Relaxed structures: Im-3m Na(100) on R3m NiS(11-20)

3 cells of Na(100) on 3 of NiS(11-20), with [01-1] along [1-102]; the film is strained by +1.0% and −3.5% in the plane and +2.0% along its normal. The learned potential PET-MAD placed the film on the substrate, for up to three pairs of terminations. DFT then relaxed up to 6 Å on each side of the interface, with the rest of the substrate held and the rest of the film rigid, and the same atoms of each slab alone.

The interface (Na18Ni27S27), relaxed in r2SCAN+rVV10:
72
Lattice="2.0784 5.4683 0 -7.2745 5.4683 0 0 0 38.4" pbc="T T F"
S -6.166 6.144 6.844
S -3.049 6.144 6.844
S 0.069 6.144 6.844
Ni -4.642 4.707 7.477
Ni -1.525 4.707 7.477
Ni 1.593 4.707 7.477
S -3.1 3.534 8.397
S 0.018 3.534 8.397
S -4.139 9.002 8.397
Ni -0.121 1.38 8.599
Ni -4.278 6.848 8.599
Ni -1.16 6.848 8.599
Ni -4.148 4.801 9.942
Ni -1.03 4.801 9.942
Ni -5.187 10.269 9.942
S -5.815 6.415 10.163
S -2.697 6.415 10.163
S 0.42 6.415 10.163
S -3.71 3.654 11.746
S -0.593 3.654 11.746
S -4.75 9.122 11.746
Ni -2.082 2.014 12.093
Ni -6.239 7.483 12.093
Ni -3.121 7.483 12.093
S -0.593 0.894 13.339
Ni -5.2 4.174 13.339
Ni -2.082 4.174 13.339
Ni 1.036 4.174 13.339
S -4.75 6.362 13.339
S -1.632 6.362 13.339
Ni -2.082 2.014 14.586
Ni -6.239 7.483 14.586
Ni -3.121 7.483 14.586
S -4.725 9.139 14.899
S -0.595 3.606 14.961
S -3.728 3.678 14.95
S 0.428 6.212 16.37
S -2.635 6.368 16.482
S -5.842 6.616 16.692
Ni -5.098 10.334 16.686
Ni -1.1 4.707 16.827
Ni -4.291 4.819 16.841
Ni -0.93 6.954 17.893
Ni -0.304 1.452 17.992
Ni -4.092 6.964 17.981
S -2.922 3.658 18.122
S -3.966 9.091 18.08
S 0.06 3.556 18.554
Ni -4.701 4.727 19.311
Ni -1.482 4.906 19.273
Ni -5.396 10.142 19.278
S 0.359 6.32 19.807
S -3.16 6.192 19.966
Na -5.629 7.355 20.256
Na -1.501 8.101 20.755
S -6.071 4.576 21.139
Na -0.312 4.144 21.538
Na -3.675 5.313 22.516
Na -0.516 0.896 22.569
Na -4.454 8.619 23.395
Na -1.472 7.48 24.919
Na -0.22 3.886 25.081
Na -5.593 5.851 25.419
Na -1.07 1.192 27.343
Na -2.802 4.838 27.343
Na -4.534 8.483 27.343
Na -0.03 3.928 29.45
Na -5.573 5.751 29.45
Na -1.762 7.574 29.45
Na -1.067 1.192 31.656
Na -2.799 4.838 31.656
Na -4.531 8.483 31.656

The strained slab of Im-3m Na(100) alone (Na18), relaxed in r2SCAN+rVV10:
18
Lattice="2.0784 5.4683 0 -7.2745 5.4683 0 0 0 24" pbc="T T F"
Na -0.035 3.89 6.634
Na -5.577 5.713 6.634
Na -1.767 7.536 6.634
Na -1.077 1.158 8.837
Na -2.809 4.804 8.837
Na -4.541 8.45 8.837
Na -0.038 3.89 10.946
Na -5.581 5.712 10.946
Na -1.77 7.535 10.946
Na -1.076 1.155 13.053
Na -2.808 4.801 13.053
Na -4.54 8.446 13.053
Na -0.035 3.891 15.16
Na -5.578 5.714 15.16
Na -1.767 7.537 15.16
Na -1.072 1.155 17.366
Na -2.804 4.801 17.366
Na -4.536 8.447 17.366

The interface (Na18Ni27S27), relaxed in r2SCAN+rVV10:
72
Lattice="2.0784 5.4683 0 -7.2745 5.4683 0 0 0 38.4" pbc="T T F"
S 0.057 0.907 6.735
S -4.1 6.375 6.735
S -0.982 6.375 6.735
Ni -5.696 4.934 7.495
Ni -2.579 4.934 7.495
Ni 0.539 4.934 7.495
Ni -1.423 1.765 8.119
Ni -5.58 7.233 8.119
Ni -2.462 7.233 8.119
S -4.158 3.82 8.445
S -1.04 3.82 8.445
S -5.197 9.288 8.445
S -5.711 6.413 10.133
S -2.593 6.413 10.133
S 0.525 6.413 10.133
Ni -4.19 4.749 10.468
Ni -1.073 4.749 10.468
Ni -5.229 10.217 10.468
Ni -0.004 1.44 11.701
S -2.671 3.628 11.701
S 0.446 3.628 11.701
Ni -4.16 6.908 11.701
Ni -1.043 6.908 11.701
S -3.71 9.097 11.701
Ni -4.16 4.748 12.947
Ni -1.043 4.748 12.947
Ni -5.199 10.217 12.947
S -5.789 6.388 13.294
S -2.671 6.388 13.294
S 0.447 6.388 13.294
S -3.697 3.602 14.814
S -0.569 3.618 14.848
S -4.729 9.121 14.821
Ni -2.079 1.975 15.239
Ni -6.2 7.491 15.218
Ni -3.145 7.465 15.172
S -1.675 6.264 16.347
Ni -2.064 4.123 16.382
Ni -5.089 4.164 16.395
Ni 1.172 4.198 16.417
S -0.561 0.955 16.451
S -4.74 6.377 16.505
Ni -6.273 7.439 17.718
Ni -3.077 7.412 17.652
Ni -1.695 2.245 17.938
S -3.532 3.514 17.996
S -0.244 3.943 18.112
S -4.46 9.285 18.102
Ni -1.18 5.953 18.48
Ni 1.414 5.491 18.911
Ni -4.685 5.042 18.989
S -3.035 6.255 19.695
S -6.152 6.407 19.784
S 0.073 6.768 20.099
Na -1.55 3.992 20.493
Na -4.577 8.477 20.594
Na -0.335 0.541 22.045
Na -4.467 5.357 21.956
Na -1.582 7.124 22.258
Na 0.005 3.533 23.638
Na -4.161 8.259 24.788
Na -2.877 4.548 25.09
Na -1.113 0.858 25.431
Na 0.002 3.626 27.412
Na -5.541 5.449 27.412
Na -1.73 7.271 27.412
Na -1.036 0.894 29.518
Na -2.768 4.539 29.518
Na -4.5 8.185 29.518
Na 0.006 3.626 31.724
Na -5.537 5.449 31.724
Na -1.726 7.272 31.724

The interface (Na18Ni27S27), relaxed in r2SCAN+rVV10:
72
Lattice="2.0784 5.4683 0 -7.2745 5.4683 0 0 0 38.4" pbc="T T F"
S -4.47 3.625 6.764
S -1.353 3.625 6.764
S -5.509 9.094 6.764
Ni -2.939 2.309 7.417
Ni 0.179 2.309 7.417
Ni -3.978 7.778 7.417
S -5.582 6.426 8.317
S -2.464 6.426 8.317
S 0.654 6.426 8.317
Ni -4.292 4.643 8.732
Ni -1.174 4.643 8.732
Ni -5.331 10.111 8.732
Ni 0.06 1.426 9.98
S -2.753 3.626 10.016
S 0.365 3.626 10.016
Ni -4.096 6.894 9.98
Ni -0.979 6.894 9.98
S -3.792 9.094 10.016
Ni -4.197 4.761 11.227
Ni -1.079 4.761 11.227
Ni -5.236 10.229 11.227
S -5.789 6.388 11.577
S -2.671 6.388 11.577
S 0.447 6.388 11.577
S -3.71 3.654 13.126
S -0.593 3.654 13.126
S -4.75 9.122 13.126
Ni -2.082 2.014 13.473
Ni -6.239 7.483 13.473
Ni -3.121 7.483 13.473
S -0.603 0.9 14.732
Ni -5.177 4.167 14.734
Ni -2.005 4.19 14.733
Ni 1.052 4.181 14.74
S -4.794 6.376 14.735
S -1.64 6.376 14.719
Ni -2.093 2.062 15.94
Ni -6.258 7.537 15.992
Ni -3.169 7.495 15.951
S -3.603 3.751 16.254
S -0.498 3.678 16.377
S -4.652 9.194 16.362
S -3.112 6.303 17.78
S 0.066 6.584 17.934
Ni -1.713 7.982 18.097
S -6.183 6.839 18.171
Ni -4.241 8.138 18.326
Ni -1.478 5.226 18.682
Ni -4.662 5.265 18.86
Ni -1.004 2.713 19.031
Ni 1.621 5.577 19.119
S -2.961 3.833 19.653
S -4.15 9.675 19.986
S -0.014 4.457 20.164
Na -5.832 7.584 20.723
Na -1.826 6.833 20.781
Na -4.388 4.655 21.879
Na -1.48 3.394 22.221
Na 1.609 5.227 22.296
Na -3.849 7.527 23.672
Na -0.875 6.339 24.921
Na 0.49 2.619 25.113
Na -4.682 4.625 25.361
Na -2.021 3.615 27.414
Na 1.789 5.438 27.414
Na -3.753 7.261 27.414
Na 0.751 2.706 29.521
Na -4.791 4.529 29.521
Na -0.981 6.352 29.521
Na -2.017 3.616 31.727
Na 1.793 5.439 31.727
Na -3.749 7.261 31.727
